Relaxed point defects in AgAl5S8 (Pmma)

Each is one defect in a periodic cell, named by the atoms that it adds and removes. Nearby atoms may have rearranged, and its site needn't be the most stable one. Unless it was free, the lattice is the bulk crystal's, which may come from another functional.

Ag in place of one S atom (Ag5Al20S31, charge -3), loosely relaxed in r2SCAN+rVV10:
56
Lattice="7.1058 -7.1112 0 -7.1058 -7.1112 0 0 0 -10.1629" pbc="T T T"
Al 0.025 -3.557 -10.145
S 1.789 -12.252 -10.001
S 1.789 -9.085 -10.001
S 1.77 -5.149 -9.98
Al 3.539 -3.557 -10.01
S 1.77 -1.965 -9.98
Ag -1.763 -7.124 -8.906
Ag 5.342 -7.099 -8.905
S 0.138 -10.669 -7.718
S 3.458 -10.669 -7.672
S 0.064 -3.557 -7.662
Al -5.263 -8.924 -7.633
Al 1.755 -8.792 -7.632
Al -5.35 -5.434 -7.632
Al 1.843 -5.301 -7.632
S 3.44 -3.557 -7.628
S -6.927 -7.209 -7.463
S -3.728 -7.137 -7.464
S 3.377 -7.089 -7.464
S 0.179 -7.016 -7.462
Al -1.799 -3.557 -6.406
Al -0.707 -10.669 -5.618
S 1.737 -8.616 -5.217
S -5.368 -5.61 -5.217
S -5.338 -8.851 -5.128
S 5.29 -8.856 -5.064
Al -3.596 -7.122 -5.109
Al 3.509 -7.104 -5.109
Al -0.028 -7.05 -5.115
S -1.815 -5.369 -5.064
S 1.768 -5.374 -5.128
Al -0.028 -0.065 -5.115
S -1.798 -8.733 -5.038
S 5.307 -5.492 -5.038
Al 1.337 -10.669 -4.048
Al 1.839 -3.557 -3.804
Ag 3.478 -10.667 -2.784
S 3.727 -7.187 -2.752
S 6.898 -7.17 -2.755
S -0.208 -7.055 -2.756
S -3.379 -7.039 -2.753
Al -1.824 -8.81 -2.551
Al 5.281 -5.415 -2.551
S -3.47 -10.668 -2.51
Al -1.728 -5.259 -2.498
S 0.046 -3.557 -2.484
Al -1.727 -1.855 -2.495
S -0.289 -10.668 -2.408
Ag -5.365 -7.115 -1.292
Ag 1.74 -7.11 -1.292
S -1.825 -12.272 -0.186
S -1.825 -9.063 -0.186
S -1.746 -5.137 -0.163
S -1.745 -1.976 -0.161
Al -0.038 -10.668 -0.039
Al -3.507 -3.557 -0.043

Ag in place of one S atom (Ag5Al20S31, charge +2, atomic moments summing to 0.6 μB), loosely relaxed in r2SCAN+rVV10:
56
Lattice="7.1058 -7.1112 0 -7.1058 -7.1112 0 0 0 -10.1629" pbc="T T T"
Al 3.577 -10.622 -10.155
Al 3.577 -3.598 -10.156
Al 0.018 -10.656 -10.131
Al 0.018 -3.565 -10.132
S 1.816 -12.219 -9.951
S 1.785 -9.062 -9.97
S 1.785 -5.159 -9.969
S 1.816 -2.001 -9.95
Ag -1.663 -7.11 -8.979
Ag 5.379 -7.11 -8.918
S 3.469 -10.664 -7.658
S 3.467 -3.557 -7.658
S 0.098 -10.663 -7.64
Al -5.298 -8.838 -7.612
Al 1.79 -8.825 -7.622
Al -5.297 -5.381 -7.612
Al 1.79 -5.397 -7.621
S 0.099 -3.557 -7.64
S -3.687 -7.11 -7.501
S -6.896 -7.11 -7.434
S 0.184 -7.111 -7.403
S 3.394 -7.111 -7.422
Al -1.78 -10.677 -6.388
Al -1.778 -3.544 -6.387
Al -3.519 -7.11 -5.231
S -5.291 -8.774 -5.108
S 1.766 -8.802 -5.121
Al -0.002 -7.11 -5.095
Al 3.558 -7.11 -5.1
Al 7.096 -7.11 -5.138
S -5.291 -5.447 -5.108
S 1.766 -5.418 -5.12
S -1.798 -8.806 -5.013
S 5.335 -8.814 -5.046
S -1.798 -5.415 -5.012
S 5.335 -5.406 -5.046
Al 1.821 -10.665 -3.843
Al 1.822 -3.555 -3.842
S 3.693 -7.11 -2.756
S 6.907 -7.111 -2.815
S -0.321 -7.11 -2.749
Al -1.615 -9.058 -2.594
Al 5.307 -8.827 -2.568
Al 5.308 -5.395 -2.568
Al -1.616 -5.162 -2.594
S -0.003 -10.738 -2.512
S -3.448 -10.643 -2.523
S -3.45 -3.578 -2.522
S -0.003 -3.484 -2.513
Ag -3.594 -7.111 -2.41
Ag 1.663 -7.11 -1.315
Ag -5.882 -7.11 -0.933
S -1.795 -9.082 -0.266
S -1.795 -5.139 -0.266
S -1.749 -12.254 -0.228
S -1.749 -1.966 -0.228

Ag in place of one S atom (Ag5Al20S31, charge -2, atomic moments summing to 0.5 μB), loosely relaxed in r2SCAN+rVV10:
56
Lattice="7.1058 -7.1112 0 -7.1058 -7.1112 0 0 0 -10.1629" pbc="T T T"
Al 0.012 -3.557 -10.159
Al -3.522 -3.557 -10.131
S 1.793 -12.252 -9.996
S 1.793 -9.085 -9.996
S 1.763 -5.146 -9.981
Al 3.537 -3.557 -10.014
S 1.763 -1.968 -9.982
Ag -1.748 -7.114 -8.91
Ag 5.358 -7.109 -8.909
S 0.147 -10.668 -7.73
S 3.477 -10.668 -7.663
S 0.063 -3.557 -7.672
Al -5.258 -8.92 -7.634
Al 1.768 -8.797 -7.639
Al -5.338 -5.429 -7.639
Al 1.848 -5.305 -7.634
S 3.448 -3.557 -7.625
S -3.721 -7.13 -7.455
S 3.385 -7.096 -7.455
S -6.915 -7.19 -7.442
S 0.191 -7.036 -7.443
Al -1.773 -3.557 -6.394
Al -0.821 -10.668 -5.7
S 1.777 -8.668 -5.194
S -5.329 -5.558 -5.194
S -5.336 -8.84 -5.124
S 5.308 -8.848 -5.052
Al -3.576 -7.123 -5.107
Al -0.013 -7.063 -5.102
Al 3.53 -7.103 -5.107
S -1.798 -5.377 -5.052
S 1.77 -5.385 -5.124
Al -0.013 -0.052 -5.102
S -1.798 -8.727 -5.027
S 5.308 -5.499 -5.027
Al 1.206 -10.668 -4.167
Al 1.816 -3.557 -3.8
S 3.727 -7.173 -2.751
S 6.914 -7.15 -2.751
S -3.379 -7.053 -2.751
S -0.192 -7.075 -2.751
Ag 3.412 -10.668 -2.746
S -3.474 -10.668 -2.515
Al -1.817 -8.818 -2.542
Al 5.289 -5.407 -2.543
Al -1.74 -5.32 -2.529
S -0.019 -3.557 -2.505
Al -1.74 -1.794 -2.529
S -0.228 -10.668 -2.406
Ag -5.354 -7.117 -1.276
Ag 1.752 -7.107 -1.276
S -1.816 -12.266 -0.186
S -1.816 -9.069 -0.186
S -1.77 -5.134 -0.196
S -1.77 -1.979 -0.195
Al -0.03 -10.668 -0.022

Ag in place of one Al atom (Ag5Al19S32, charge -2), loosely relaxed in r2SCAN+rVV10:
56
Lattice="7.1058 -7.1112 0 -7.1058 -7.1112 0 0 0 -10.1629" pbc="T T T"
Al 0.005 -3.556 -10.157
Al 3.545 -3.556 -10.156
S 1.78 -5.141 -9.957
S 1.78 -1.972 -9.957
S 1.781 -12.252 -9.946
S 1.781 -9.085 -9.946
Ag -1.75 -7.116 -8.902
Ag 5.357 -7.109 -8.903
S 0.079 -10.668 -7.654
S 3.464 -10.668 -7.652
Al -5.325 -8.861 -7.615
Al 1.781 -8.796 -7.583
Al -5.325 -5.428 -7.583
Al 1.781 -5.364 -7.615
S 0.076 -3.557 -7.647
S 3.469 -3.557 -7.646
S -3.718 -7.166 -7.451
S 3.389 -7.059 -7.452
S -6.931 -7.168 -7.444
S 0.175 -7.057 -7.444
Al -1.756 -10.668 -6.362
Al -1.804 -3.557 -6.362
S 1.773 -8.673 -5.214
S -5.332 -5.552 -5.214
S -5.328 -8.86 -5.132
S -1.778 -8.812 -5.055
S 5.328 -8.811 -5.054
Al -7.073 -7.111 -5.108
Al -3.587 -7.11 -5.108
Al 0.033 -7.114 -5.108
Al 3.519 -7.114 -5.108
S -1.778 -5.414 -5.054
S 1.778 -5.365 -5.132
S 5.328 -5.413 -5.055
Ag 1.795 -10.668 -3.792
Al 1.778 -3.557 -3.782
S -3.368 -7.127 -2.763
S -0.194 -7.1 -2.771
S 3.738 -7.098 -2.763
S 6.913 -7.124 -2.771
S -3.506 -10.668 -2.491
Al -1.769 -8.87 -2.533
Al 5.313 -8.866 -2.53
Al -1.794 -5.359 -2.53
Al 5.337 -5.355 -2.533
S -0.045 -3.557 -2.494
S -0.238 -10.668 -2.443
S -3.31 -3.556 -2.435
Ag -5.362 -7.099 -1.273
Ag 1.743 -7.126 -1.273
S -1.821 -12.264 -0.173
S -1.821 -9.071 -0.173
S -1.739 -5.154 -0.172
S -1.74 -1.96 -0.172
Al -0.028 -10.668 -0.053
Al -3.525 -3.557 -0.05

Al in place of one S atom (Ag4Al21S31, charge +1), loosely relaxed in r2SCAN+rVV10:
56
Lattice="7.1058 -7.1112 0 -7.1058 -7.1112 0 0 0 -10.1629" pbc="T T T"
Al 0.029 -10.702 -10.089
Al 3.534 -10.589 -10.102
Al 3.531 -3.57 -10.145
Al -0.003 -3.513 -10.142
S 1.791 -1.912 -10.055
S 1.834 -12.28 -9.953
S 1.753 -5.144 -9.97
S 1.745 -9.043 -9.912
Ag -1.693 -7.121 -8.99
Ag 5.366 -7.073 -8.828
S 0.135 -10.709 -7.657
S 0.064 -3.561 -7.682
S 3.458 -3.601 -7.666
Al 1.694 -1.748 -7.739
S 3.451 -10.647 -7.595
Al 1.759 -8.806 -7.575
Al -5.234 -5.402 -7.611
Al 1.762 -5.405 -7.634
S -3.712 -7.222 -7.515
S 0.137 -7.098 -7.371
S 3.366 -7.106 -7.386
S -6.888 -7.07 -7.345
Al -1.742 -10.859 -6.452
Al -1.776 -3.529 -6.324
Al -3.515 -7.975 -5.408
S 1.581 -1.936 -5.218
S 1.737 -8.713 -5.072
Al -0.052 -7.014 -5.056
S 1.766 -5.447 -5.08
S 1.732 -12.374 -5.026
S -1.601 -9.094 -5.036
S 5.312 -8.785 -4.999
Al 3.549 -7.104 -5.041
S 5.337 -5.466 -4.996
S -1.762 -5.323 -4.956
Al -0.023 -0.022 -5.026
Al 1.787 -10.52 -3.763
Al 1.743 -3.641 -3.75
Al -3.754 -6.311 -3.695
S -0.437 -7.154 -2.738
S 7.063 -7.136 -2.686
S 3.729 -7.034 -2.688
S -3.473 -10.619 -2.505
Al -1.643 -9.098 -2.514
Al 5.331 -8.745 -2.476
Al 5.398 -5.433 -2.496
S -0.013 -10.731 -2.424
S 3.622 -10.445 -2.439
Al -1.793 -5.202 -2.385
S -0.085 -3.544 -2.44
Ag -4.716 -7.025 -1.483
Ag 1.61 -7.124 -1.317
S -1.771 -12.251 -0.182
S -1.803 -9.111 -0.204
S -1.773 -1.916 -0.15
S -1.803 -5.064 -0.104

Al in place of one S atom (Ag4Al21S31, charge +3), loosely relaxed in r2SCAN+rVV10:
56
Lattice="7.1058 -7.1112 0 -7.1058 -7.1112 0 0 0 -10.1629" pbc="T T T"
Al 0.072 -10.716 -10.123
Al 3.501 -10.627 -10.142
Al 3.501 -3.594 -10.143
Al 0.071 -3.506 -10.124
S 1.795 -12.288 -9.965
S 1.748 -9.067 -9.951
S 1.748 -5.155 -9.951
S 1.794 -1.933 -9.965
Ag 5.36 -7.11 -8.931
Ag -1.637 -7.111 -8.844
S 3.443 -10.682 -7.654
S 3.443 -3.539 -7.654
S 0.082 -10.657 -7.634
Al -5.359 -8.841 -7.601
Al 1.807 -8.834 -7.59
S -3.736 -7.111 -7.554
Al -5.359 -5.381 -7.601
Al 1.807 -5.388 -7.591
S 0.082 -3.565 -7.634
S -6.935 -7.111 -7.399
S 0.213 -7.111 -7.361
S 3.398 -7.111 -7.398
Al -1.804 -10.696 -6.38
Al -1.804 -3.526 -6.379
Al -3.564 -7.111 -5.318
S -5.291 -8.759 -5.094
S 1.756 -8.804 -5.091
Al 0.002 -7.111 -5.058
Al 3.557 -7.111 -5.069
Al 7.075 -7.111 -5.087
S -5.29 -5.462 -5.094
S 1.756 -5.417 -5.091
S -1.838 -8.778 -5.018
S 5.326 -8.825 -5.012
S -1.838 -5.444 -5.018
S 5.326 -5.397 -5.012
Al 1.834 -10.678 -3.829
Al 1.834 -3.543 -3.829
S 6.91 -7.111 -2.753
Al -1.619 -9.108 -2.681
S -0.346 -7.111 -2.716
S 3.691 -7.111 -2.723
Al -1.621 -5.114 -2.68
S -0.001 -10.731 -2.492
S -3.442 -10.645 -2.507
Al 5.301 -8.808 -2.526
Al 5.301 -5.414 -2.527
S -3.442 -3.576 -2.507
S -0.001 -3.491 -2.492
Ag -5.335 -7.111 -1.382
Ag 1.657 -7.11 -1.29
Al -2.939 -7.11 -1.111
S -1.831 -9.04 -0.266
S -1.83 -5.181 -0.265
S -1.771 -12.196 -0.185
S -1.771 -2.025 -0.185

Al in place of one S atom (Ag4Al21S31, charge +5), loosely relaxed in r2SCAN+rVV10:
56
Lattice="7.1058 -7.1112 0 -7.1058 -7.1112 0 0 0 -10.1629" pbc="T T T"
S 1.779 -9.149 -10.055
S 1.776 -5.223 -10.032
S 1.78 -2.112 -9.931
Ag -1.761 -7.114 -8.981
Ag 5.391 -7.095 -8.958
Al -5.322 -5.413 -7.851
S 0.14 -10.719 -7.716
S 3.407 -10.721 -7.712
Al 1.774 -8.825 -7.71
Al 1.783 -5.434 -7.68
S 0.075 -3.591 -7.696
S 3.475 -3.596 -7.699
Al 1.781 -1.786 -7.623
S 3.392 -7.153 -7.508
S -3.749 -7.076 -7.466
S 0.165 -7.146 -7.495
S -6.891 -7.071 -7.44
Al -1.763 -10.757 -6.452
Al -1.791 -3.645 -6.453
Al -3.359 -7.343 -5.254
S -5.331 -8.772 -5.175
Al 0.048 -7.114 -5.19
Al 3.502 -7.12 -5.199
S 1.776 -5.422 -5.175
Al -0.199 -0.242 -5.237
S 1.771 -8.757 -5.133
S -1.791 -5.468 -5.083
S 5.346 -5.47 -5.081
S -1.714 -8.918 -5.033
S 5.257 -8.922 -5.041
Al 1.776 -3.565 -3.909
S -0.057 -14.039 -2.908
Al 1.777 -9.123 -2.938
S -3.53 -6.893 -2.924
S -0.235 -7.213 -2.803
S 3.764 -7.224 -2.803
Al -1.66 -5.337 -2.651
S -3.489 -10.661 -2.581
S 0.141 -10.722 -2.581
S 3.433 -10.695 -2.579
Al -2.008 -8.798 -2.573
Al 5.197 -5.353 -2.649
S -0.064 -3.548 -2.577
Al -1.566 -1.693 -2.565
Al 1.802 -12.289 -2.354
Ag 1.746 -7.172 -1.291
Ag -5.384 -7.406 -1.17
S -1.753 -12.282 -0.33
S -1.835 -9.075 -0.295
S -1.814 -5.166 -0.33
S -1.722 -1.96 -0.279
Al -0.089 -10.641 -0.051
S 1.781 -12.303 -0.004
Al -0.011 -3.641 -0.006
Al 3.561 -3.644 -0.012
Al -3.462 -3.52 -0.042

Al in place of one S atom (Ag4Al21S31, charge -1), loosely relaxed in r2SCAN+rVV10:
56
Lattice="7.1058 -7.1112 0 -7.1058 -7.1112 0 0 0 -10.1629" pbc="T T T"
Al 3.595 -10.614 -10.096
S 1.797 -5.171 -9.97
S 1.801 -2.017 -10.008
S 1.759 -12.21 -9.945
S 1.811 -9.033 -9.926
Ag 5.23 -7.035 -8.986
Ag -1.837 -7.093 -8.827
Al 1.483 -12.644 -7.697
S -0.016 -10.554 -7.734
S 0.089 -3.632 -7.675
S 3.465 -3.595 -7.686
Al 1.79 -1.811 -7.686
S 3.512 -10.577 -7.646
Al 1.788 -8.84 -7.566
Al 1.764 -5.402 -7.624
S 0.058 -0.26 -7.517
S -3.822 -7.16 -7.379
S 0.162 -7.103 -7.404
S 3.371 -7.083 -7.404
Al -1.796 -10.637 -6.387
Al -1.768 -3.541 -6.365
Al -5.198 -5.312 -5.275
S 1.743 -1.949 -5.158
Al 0.138 -0.162 -5.185
S -1.687 -12.499 -5.083
S 1.771 -8.674 -5.091
Al 3.59 -7.072 -5.081
Al -0.029 -7.041 -5.082
S 1.798 -5.426 -5.11
S -1.795 -8.805 -5.027
S 5.343 -8.815 -5.016
Al -3.735 -7.376 -4.965
S -1.823 -5.37 -5.023
Al 1.867 -10.513 -3.755
Al 1.78 -3.663 -3.73
S -0.197 -7.06 -2.755
S 3.797 -7.068 -2.75
S 6.994 -7.093 -2.826
S -3.373 -7.165 -2.662
Al -1.693 -12.458 -2.616
Al -1.838 -5.363 -2.553
S -3.432 -10.684 -2.52
S -0.06 -10.582 -2.484
Al -1.747 -8.813 -2.51
Al 5.372 -8.815 -2.528
S -0.079 -3.571 -2.483
S -3.419 -3.467 -2.408
Ag 1.776 -7.121 -1.319
Ag -5.394 -7.09 -1.206
S -1.732 -12.22 -0.261
S -1.794 -9.04 -0.187
S -1.796 -5.145 -0.187
S -1.709 -1.947 -0.19
Al -3.528 -10.688 -0.034
Al 0 -10.581 -0.001
Al 0.009 -3.591 0.001

Al in place of one S atom (Ag4Al21S31, charge -3), loosely relaxed in r2SCAN+rVV10:
56
Lattice="7.1058 -7.1112 0 -7.1058 -7.1112 0 0 0 -10.1629" pbc="T T T"
Al 0.094 -3.556 -10.09
S 1.877 -12.239 -9.96
S 1.878 -9.101 -9.96
S 1.877 -5.157 -10.042
Al -3.392 -3.562 -9.984
S 1.877 -1.956 -10.04
Ag -1.776 -7.162 -8.877
Ag 5.331 -7.071 -8.882
S 0.096 -10.667 -7.721
Al 1.739 -5.301 -7.695
S 0.179 -3.556 -7.689
S 3.539 -3.556 -7.743
Al 1.74 -1.811 -7.693
Al 1.818 -8.835 -7.624
Al -5.288 -5.388 -7.623
S 3.436 -10.668 -7.498
S -6.881 -7.11 -7.514
S 0.224 -7.113 -7.513
S -3.75 -7.179 -7.445
S 3.355 -7.043 -7.449
Al -1.753 -10.666 -6.456
S 5.363 -8.643 -5.252
S -5.305 -8.842 -5.173
S 1.729 -8.746 -5.185
Al -7.077 -7.129 -5.186
Al 0.029 -7.094 -5.185
S -1.741 -5.577 -5.24
S -5.378 -5.477 -5.183
S 1.801 -5.381 -5.176
Al -2.805 -3.554 -5.206
S -1.742 -8.851 -5.122
Al -3.512 -7.156 -5.115
Al 3.594 -7.064 -5.119
S 5.364 -5.371 -5.124
Al 1.75 -10.666 -3.868
Al 1.782 -3.557 -3.804
S -3.38 -7.249 -2.79
S -0.179 -7.14 -2.816
S 6.924 -7.086 -2.818
S 3.725 -6.969 -2.794
Al -3.339 -3.554 -2.665
Al -1.769 -12.446 -2.615
S -3.436 -10.666 -2.556
S -0.155 -10.668 -2.592
Al -1.769 -8.886 -2.614
Al 5.311 -8.766 -2.573
Al -1.791 -5.454 -2.561
S 0.028 -3.558 -2.501
Ag 1.745 -7.165 -1.306
Ag -5.365 -7.064 -1.308
S -1.709 -12.257 -0.256
S -1.709 -9.081 -0.255
Al -3.485 -10.668 -0.061
Al 0.076 -10.669 -0.067
S -1.678 -5.164 -0.122
S -1.683 -1.956 -0.128

Al in place of one S atom (Ag4Al21S31, charge +2, atomic moments summing to 0.4 μB), relaxed in r2SCAN+rVV10:
56
Lattice="7.1058 -7.1112 0 -7.1058 -7.1112 0 0 0 -10.1629" pbc="T T T"
Al 0.003 -10.673 -10.099
Al 3.556 -10.653 -10.131
Al 0.005 -3.566 -10.125
Al 3.558 -3.595 -10.137
S 1.777 -9.083 -9.953
S 1.776 -5.162 -9.967
S 1.79 -1.993 -9.954
S 1.801 -12.255 -9.937
Ag -1.647 -7.095 -8.986
Ag 5.4 -7.126 -8.89
S 0.094 -3.568 -7.652
S 0.121 -10.687 -7.622
S 3.468 -10.682 -7.623
Al -5.331 -8.859 -7.624
Al 1.798 -8.82 -7.619
Al -5.277 -5.397 -7.623
Al 1.795 -5.407 -7.624
S 3.47 -3.572 -7.646
S -3.686 -7.134 -7.514
S -6.887 -7.095 -7.383
S 0.18 -7.112 -7.393
S 3.4 -7.115 -7.414
Al -1.765 -10.755 -6.396
Al -1.76 -3.553 -6.366
Al -3.352 -7.387 -5.321
S -5.32 -8.828 -5.147
S 1.78 -8.757 -5.117
Al 0.027 -7.084 -5.079
Al 3.568 -7.106 -5.081
Al 7.068 -7.142 -5.087
S 1.786 -5.418 -5.107
S 1.736 -12.474 -4.997
S -1.687 -8.927 -4.991
S 5.327 -8.83 -5.017
S -1.764 -5.406 -5.007
S 5.33 -5.44 -5.012
Al 1.755 -10.556 -3.81
Al 1.828 -3.56 -3.834
Al -4.174 -6.341 -3.133
S -0.349 -7.147 -2.746
S 3.7 -7.119 -2.73
S 6.933 -7.13 -2.748
Al -1.556 -5.188 -2.568
S -0.019 -10.741 -2.453
S -3.447 -10.633 -2.506
Al -1.623 -9.081 -2.525
Al 5.317 -8.815 -2.531
Al 5.306 -5.415 -2.52
S -3.486 -3.591 -2.521
S -0.002 -3.488 -2.505
Ag 1.648 -7.128 -1.282
Ag -5.409 -7.13 -1.161
S -1.789 -5.137 -0.265
S -1.766 -12.265 -0.194
S -1.8 -9.093 -0.217
S -1.778 -1.98 -0.205

Al in place of one S atom (Ag4Al21S31, charge +4, atomic moments summing to 0.4 μB), loosely relaxed in r2SCAN+rVV10:
56
Lattice="7.1058 -7.1112 0 -7.1058 -7.1112 0 0 0 -10.1629" pbc="T T T"
S 1.782 -12.275 -10.108
S 1.779 -9.136 -10.038
S 1.775 -5.153 -10.02
S 1.776 -1.996 -9.987
Ag -1.778 -7.138 -8.967
Ag 5.399 -7.115 -8.951
Al -5.322 -5.404 -7.845
S 0.134 -10.707 -7.687
S 3.41 -10.709 -7.681
Al 1.773 -8.825 -7.7
Al 1.78 -5.404 -7.672
S 0.078 -3.563 -7.697
S 3.469 -3.567 -7.698
Al -5.324 -8.857 -7.647
S 0.169 -7.131 -7.492
S 3.385 -7.138 -7.504
S -6.896 -7.064 -7.409
S -3.743 -7.067 -7.426
Al -1.764 -10.753 -6.44
Al -1.792 -3.642 -6.441
S -5.33 -8.77 -5.154
Al -3.378 -7.329 -5.198
Al 0.052 -7.119 -5.191
Al 3.497 -7.124 -5.198
S 1.776 -5.406 -5.178
Al -0.179 -0.226 -5.188
S -1.705 -8.915 -5.052
S 5.252 -8.917 -5.056
S 1.771 -8.77 -5.119
S -1.79 -5.464 -5.055
S 5.346 -5.467 -5.054
Al 1.778 -3.559 -3.886
Al 1.778 -12.35 -3.093
Al 1.774 -9.103 -2.893
S -3.411 -7.024 -2.861
S 6.95 -7.045 -2.853
S -0.172 -7.23 -2.809
S 3.712 -7.241 -2.81
S -3.479 -10.685 -2.571
Al -1.878 -8.899 -2.589
Al -1.645 -5.392 -2.605
Al 5.189 -5.402 -2.604
S -0.072 -3.574 -2.567
Al -1.69 -1.796 -2.585
S 0.116 -10.701 -2.542
S 3.435 -10.694 -2.548
Ag -5.354 -7.187 -1.258
Ag 1.753 -7.13 -1.227
S -1.781 -12.287 -0.299
S -1.787 -9.095 -0.284
S -1.787 -5.174 -0.299
S -1.776 -1.981 -0.274
Al -0.045 -10.697 -0.039
Al -3.509 -3.582 -0.039
Al -0.014 -3.578 -0.013
Al 3.559 -3.58 -0.017

Al in place of one S atom (Ag4Al21S31, charge -2, atomic moments summing to 0.4 μB), relaxed in r2SCAN+rVV10:
56
Lattice="7.1058 -7.1112 0 -7.1058 -7.1112 0 0 0 -10.1629" pbc="T T T"
S 1.851 -12.24 -9.966
S 1.851 -9.095 -9.966
S 1.863 -5.154 -10.032
Al -3.434 -3.557 -10.029
Al 0.085 -3.556 -10.042
S 1.863 -1.959 -10.031
Ag -1.781 -7.131 -8.911
Ag 5.326 -7.093 -8.91
S 0.084 -10.668 -7.712
Al 1.748 -5.306 -7.682
S 0.175 -3.556 -7.666
S 3.529 -3.557 -7.728
Al 1.748 -1.807 -7.681
Al 1.795 -8.834 -7.635
Al -5.31 -5.39 -7.635
S 3.434 -10.668 -7.527
S -6.9 -7.127 -7.507
S 0.205 -7.097 -7.507
S -3.742 -7.152 -7.437
S 3.364 -7.072 -7.437
Al -1.763 -10.667 -6.44
Al -2.868 -3.556 -5.3
S -5.293 -8.825 -5.162
S 1.73 -8.759 -5.198
Al -7.07 -7.119 -5.186
Al 0.036 -7.104 -5.186
S -5.375 -5.465 -5.198
S 1.813 -5.399 -5.162
S -1.749 -8.838 -5.107
S 5.383 -8.694 -5.132
Al -3.506 -7.145 -5.108
Al 3.6 -7.079 -5.108
S -1.723 -5.53 -5.132
S 5.356 -5.386 -5.108
Al 1.66 -10.667 -3.906
Al 1.803 -3.556 -3.834
S -0.131 -7.162 -2.816
S -3.345 -7.15 -2.776
S 3.761 -7.074 -2.776
S 6.975 -7.062 -2.816
Al -3.421 -3.557 -2.69
S -3.445 -10.668 -2.559
S -0.185 -10.667 -2.585
Al -1.773 -8.863 -2.602
Al -1.653 -5.417 -2.598
Al 5.333 -5.361 -2.602
Al -1.653 -1.696 -2.599
S 0.027 -3.556 -2.526
Ag -5.327 -7.076 -1.292
Ag 1.781 -7.149 -1.292
S -1.727 -12.26 -0.251
S -1.727 -9.076 -0.251
S -1.698 -5.145 -0.19
S -1.698 -1.967 -0.19
Al -3.498 -10.668 -0.054
Al 0.05 -10.668 -0.06

Al in place of one S atom (Ag4Al21S31, charge -4, atomic moments summing to 0.4 μB), loosely relaxed in r2SCAN+rVV10:
56
Lattice="7.1058 -7.1112 0 -7.1058 -7.1112 0 0 0 -10.1629" pbc="T T T"
Al -3.417 -3.557 -10.064
Al 0.087 -3.556 -10.09
S 1.885 -5.155 -10.045
S 1.885 -1.957 -10.045
S 1.822 -12.264 -9.949
S 1.822 -9.072 -9.948
Ag -1.752 -7.171 -8.871
Ag 5.354 -7.053 -8.872
S 0.083 -10.668 -7.708
Al 1.747 -5.305 -7.697
S 0.197 -3.556 -7.689
S 3.543 -3.556 -7.741
Al 1.747 -1.808 -7.697
Al 1.834 -8.851 -7.627
Al -5.271 -5.373 -7.627
S 3.44 -10.668 -7.547
S -3.744 -7.189 -7.456
S -6.866 -7.106 -7.503
S 0.24 -7.118 -7.503
S 3.362 -7.035 -7.456
Al -1.757 -10.667 -6.444
S 5.348 -8.66 -5.288
S -1.757 -5.564 -5.288
S -5.297 -8.846 -5.174
S 1.73 -8.74 -5.184
Al 0.025 -7.08 -5.178
S -5.376 -5.484 -5.184
S 1.809 -5.378 -5.174
Al 0.025 -0.032 -5.178
S -1.747 -8.849 -5.122
Al -3.51 -7.142 -5.124
Al 3.596 -7.081 -5.125
S 5.359 -5.374 -5.122
Al -2.87 -3.556 -5.116
Al 1.794 -10.668 -3.887
Al 1.796 -3.556 -3.812
S -3.378 -7.255 -2.797
S -0.19 -7.129 -2.817
S 6.916 -7.095 -2.817
S 3.727 -6.969 -2.797
Al -1.762 -12.447 -2.618
S -3.43 -10.668 -2.56
S -0.145 -10.668 -2.604
Al -1.762 -8.888 -2.618
Al 5.308 -8.788 -2.566
Al -1.797 -5.435 -2.564
Al -3.39 -3.556 -2.517
S 0.049 -3.557 -2.513
Ag 1.734 -7.159 -1.313
Ag -5.371 -7.066 -1.314
S -1.72 -12.252 -0.258
S -1.72 -9.083 -0.257
Al -3.487 -10.668 -0.067
Al 0.073 -10.668 -0.063
S -1.641 -5.179 -0.121
S -1.642 -1.935 -0.122

Al in place of one Ag atom (Ag3Al21S32, charge +2), loosely relaxed in r2SCAN+rVV10:
56
Lattice="7.1058 -7.1112 0 -7.1058 -7.1112 0 0 0 -10.1629" pbc="T T T"
S 1.775 -12.386 -10.072
S 1.775 -1.84 -10.072
S 1.78 -9.144 -9.984
S 1.779 -5.083 -9.984
Ag -1.731 -7.114 -8.893
Ag 5.355 -7.114 -8.894
S 0.098 -10.697 -7.686
S 3.456 -10.701 -7.687
S 0.097 -3.53 -7.686
S 3.455 -3.526 -7.687
Al -5.324 -8.82 -7.584
Al 1.783 -8.842 -7.627
Al -5.324 -5.406 -7.58
Al 1.783 -5.383 -7.627
S -6.924 -7.113 -7.409
S -3.725 -7.113 -7.42
S 0.187 -7.113 -7.408
S 3.379 -7.113 -7.417
Al -1.775 -10.668 -6.382
Al -1.775 -3.56 -6.382
S -5.328 -8.816 -5.112
S 1.777 -8.807 -5.127
Al -7.076 -7.115 -5.09
Al -3.581 -7.114 -5.097
Al -0.011 -7.113 -5.081
Al 3.564 -7.112 -5.083
S -5.328 -5.412 -5.112
S 1.777 -5.419 -5.127
S -1.809 -8.805 -5.017
S 5.364 -8.805 -5.018
S -1.808 -5.423 -5.017
S 5.363 -5.422 -5.018
Al 1.78 -10.641 -3.807
Al 1.78 -3.585 -3.806
S -0.243 -7.113 -2.744
S 3.792 -7.113 -2.741
S -3.498 -7.114 -2.643
S 7.051 -7.114 -2.641
S -3.463 -10.671 -2.519
S -0.083 -10.668 -2.519
Al -1.781 -8.88 -2.541
Al 5.327 -8.878 -2.54
Al -1.782 -5.348 -2.542
Al 5.328 -5.349 -2.541
S -3.464 -3.556 -2.519
S -0.083 -3.559 -2.519
Ag 1.744 -7.114 -1.274
Al -5.325 -7.114 -1.238
S -1.77 -12.264 -0.208
S -1.794 -9.074 -0.208
S -1.795 -5.154 -0.208
S -1.77 -1.963 -0.208
Al -3.518 -10.68 -0.031
Al -0.04 -10.657 -0.029
Al -0.041 -3.571 -0.029
Al -3.518 -3.547 -0.03
